Relaxed crystal structures

CsEuI2Br (P4/mbm), relaxed in r2SCAN+rVV10:
{"group": "P4/mbm", "cell": {"a": 8.837, "c": 5.917}, "sites": [["Cs", "2c", 0, 0.5, 0.5], ["Eu", "2a", 0, 0, 0], ["I", "4g", 0.202, 0.702, 0], ["Br", "2b", 0, 0, 0.5]]}

CsEu2Br4Cl (I4/mcm), relaxed in r2SCAN+rVV10:
{"group": "I4/mcm", "cell": {"a": 8.299, "c": 14.868}, "sites": [["Cs", "4a", 0, 0, 0.25], ["Eu", "8h", 0.1584, 0.6584, 0], ["Cl", "4c", 0, 0, 0], ["Br", "16l", 0.1477, 0.6477, 0.3711]]}
